Relaxed structures: Pa-3 PdAs2(100) on Fm-3m TiC(100)

1 cell of PdAs2(100) on 4 of TiC(100), with [001] along [011]; the film is strained by +1.8% and +1.8% in the plane and −0.9% along its normal. The learned potential PET-MAD placed the film on the substrate, for up to three pairs of terminations. DFT then relaxed up to 6 Å on each side of the interface, with the rest of the substrate held and the rest of the film rigid, and the same atoms of each slab alone.

The interface (16 As, 24 C, 8 Pd and 24 Ti atoms), relaxed in r2SCAN+rVV10:
72
Lattice="6.1178 0 0 0 6.1178 0 0 0 35.84" pbc="T T F"
C 3.058 0 6.599
C 6.117 0 6.599
C 3.058 3.059 6.599
C 6.117 3.059 6.599
Ti 1.528 1.53 6.7
Ti 4.587 1.53 6.7
Ti 1.528 4.589 6.7
Ti 4.587 4.589 6.7
Ti 3.058 0.002 8.789
Ti 6.117 0.002 8.789
C 1.528 1.529 8.773
C 4.587 1.529 8.773
Ti 3.058 3.061 8.789
Ti 6.117 3.061 8.789
C 1.528 4.588 8.773
C 4.587 4.588 8.773
Ti 1.528 1.532 10.933
Ti 4.587 1.532 10.933
C 0 3.058 10.926
C 3.059 3.058 10.926
Ti 1.528 4.591 10.933
Ti 4.587 4.591 10.933
C 0 6.117 10.926
C 3.059 6.117 10.926
Ti 3.058 0.002 13.075
C 1.528 1.53 13.101
C 4.584 1.532 13.101
Ti 3.058 3.059 13.078
Ti 6.117 3.059 13.078
C 1.525 4.587 13.101
C 4.587 4.59 13.101
Ti 6.117 6.117 13.075
Ti 1.526 1.525 15.206
Ti 4.583 1.542 15.218
Ti 1.524 4.577 15.218
Ti 4.585 4.593 15.206
C 6.117 0.001 15.256
C 3.054 3.057 15.289
C 6.113 3.061 15.289
C 3.058 6.117 15.255
Ti 0.007 0.01 17.276
Ti 3.047 3.059 17.345
Ti 6.106 3.059 17.345
Ti 3.066 6.108 17.276
C 4.575 1.552 17.425
C 1.517 4.566 17.425
C 1.502 1.526 17.453
C 4.561 4.592 17.453
As 1.724 0.979 19.346
As 4.782 5.138 19.346
Pd 4.159 1.456 19.692
Pd 1.1 4.66 19.692
As 0.238 2.422 20.602
As 3.297 3.694 20.603
As 3.551 0.802 22.123
As 0.492 5.312 22.123
Pd 1.207 1.542 22.799
Pd 4.266 4.572 22.801
As 4.983 2.241 23.468
As 1.925 3.873 23.468
As 1.958 0.801 25.108
As 5.017 5.309 25.114
Pd 4.285 1.505 25.764
Pd 1.231 4.609 25.763
As 0.502 2.268 26.395
As 3.563 3.842 26.402
As 3.696 0.805 28.195
As 0.64 5.309 28.196
Pd 1.348 1.575 28.609
Pd 4.415 4.54 28.614
As 5.244 2.329 29.283
As 2.191 3.784 29.28

The strained slab of Pa-3 PdAs2(100) alone (16 As and 8 Pd atoms), relaxed in r2SCAN+rVV10:
24
Lattice="6.1178 0 0 0 6.1178 0 0 0 23.04" pbc="T T F"
As 2.452 0.696 6.647
As 5.511 5.415 6.647
Pd 4.652 1.521 7.287
Pd 1.594 4.59 7.286
As 0.844 2.256 7.656
As 3.903 3.855 7.658
As 3.444 0.763 9.36
As 0.386 5.348 9.36
Pd 1.161 1.564 10.047
Pd 4.221 4.547 10.049
As 4.916 2.229 10.667
As 1.859 3.882 10.666
As 1.872 0.8 12.342
As 4.931 5.308 12.347
Pd 4.199 1.504 12.997
Pd 1.145 4.607 12.996
As 0.416 2.267 13.628
As 3.477 3.841 13.635
As 3.61 0.804 15.428
As 0.554 5.307 15.429
Pd 1.262 1.574 15.842
Pd 4.329 4.538 15.847
As 5.158 2.328 16.517
As 2.105 3.783 16.513
